Relaxed point defects in TaAgAu2Te4 (P-42m)

Each is one defect in a periodic cell, named by the atoms that it adds and removes. Nearby atoms may have rearranged, and its site needn't be the most stable one. Unless it was free, the lattice is the bulk crystal's, which may come from another functional.

One interstitial H atom (Ag6Au12HTa6Te24, charge -1), loosely relaxed in r2SCAN+rVV10:
49
Lattice="6.188 -6.188 6.3962 6.188 -6.188 -6.3962 6.188 12.376 0" pbc="T T T"
Au 9.264 0.013 -6.325
Te 7.76 -4.68 -4.879
Te 10.797 4.637 -4.823
Te 7.694 1.534 -4.735
Ag 6.178 -6.168 -3.211
Ag 12.371 0.019 -3.202
Ag 6.306 -0.13 -2.913
Te 8.092 -1.891 -1.9
Te 7.786 4.715 -1.669
Te 7.748 -7.738 -1.594
Te 10.835 -4.665 -1.555
Te 4.693 -4.539 -1.581
Te 13.918 -1.572 -1.586
Te 10.739 1.505 -1.576
Te 4.624 1.574 -1.622
Te 16.976 1.586 -1.587
Au 6.262 -2.662 -0.156
Au 3.056 -0.139 -0.073
Au 8.862 -0.071 -0.14
Au 6.34 3.141 -0.084
Au 12.325 3.094 -0.064
Au 12.34 -9.27 0.03
Ta 6.176 -6.168 -0.036
Ta 12.382 -6.201 0.03
Au 12.368 -3.095 0.045
Ta 12.352 0.013 -0.025
Au 15.439 0.015 -0.004
Ta 6.196 6.209 -0.043
Au 9.302 6.27 -0.047
Au 6.155 9.29 -0.035
Au 9.268 -6.198 0.06
Ta 6.031 0.162 0.235
H 5.082 1.125 1.342
Te 7.663 -4.551 1.494
Te 10.735 -1.489 1.497
Te 4.694 4.61 1.535
Te 10.785 4.652 1.543
Te 4.559 -1.702 1.646
Te 13.908 1.597 1.562
Te 7.731 7.773 1.563
Te 10.84 -7.711 1.657
Te 7.889 1.632 1.653
Ag 6.151 -6.133 3.141
Ag 12.309 0.028 3.144
Ag 6.219 -0.033 3.236
Te 13.874 4.605 4.72
Te 7.775 -1.584 4.85
Te 10.76 1.554 4.811
Ta 12.351 6.179 6.352

One interstitial H atom (Ag6Au12HTa6Te24, atomic moments summing to 0.7 μB), relaxed in r2SCAN+rVV10:
49
Lattice="6.188 -6.188 6.3962 6.188 -6.188 -6.3962 6.188 12.376 0" pbc="T T T"
Au 9.27 0 -6.38
Te 7.761 -4.632 -4.847
Te 10.803 4.636 -4.817
Ag 6.177 -6.158 -3.214
Ag 6.203 -0.022 -3.151
Ag 12.354 0.003 -3.208
Te 7.829 -1.633 -1.702
Te 7.735 -7.729 -1.598
Te 4.628 -4.581 -1.595
Te 10.779 -4.602 -1.581
Te 13.924 -1.549 -1.589
Te 4.631 1.561 -1.584
Te 10.767 1.552 -1.598
Te 16.983 1.574 -1.598
Te 7.769 4.671 -1.631
Au 6.23 -2.977 -0.068
Au 9.171 -0.047 -0.051
Au 12.369 -9.273 -0.017
Ta 6.168 -6.161 -0.016
Au 9.267 -6.187 0.016
Ta 12.352 -6.167 -0.002
Au 12.369 -3.086 0
Au 3.064 -0.083 -0.022
Ta 12.349 0.02 -0.012
Au 15.452 0.016 0.003
Au 6.281 3.126 -0.029
Au 12.345 3.105 -0.041
Ta 6.177 6.199 -0.023
Au 9.278 6.228 -0.018
Au 6.167 9.288 -0.019
Ta 6.131 0.06 0.13
H 5.142 1.055 1.225
Te 10.81 -7.742 1.593
Te 7.721 -4.596 1.565
Te 13.921 -4.622 1.598
Te 4.59 -1.673 1.613
Te 10.787 -1.543 1.568
Te 7.863 1.597 1.619
Te 13.916 1.595 1.57
Te 4.64 4.606 1.559
Te 10.794 4.644 1.564
Te 7.729 7.762 1.578
Ag 6.17 -6.171 3.177
Ag 6.15 0.032 3.19
Ag 12.349 0.026 3.176
Te 7.731 -1.535 4.801
Te 10.782 1.569 4.805
Te 13.91 4.606 4.767
Ta 12.361 6.191 6.371
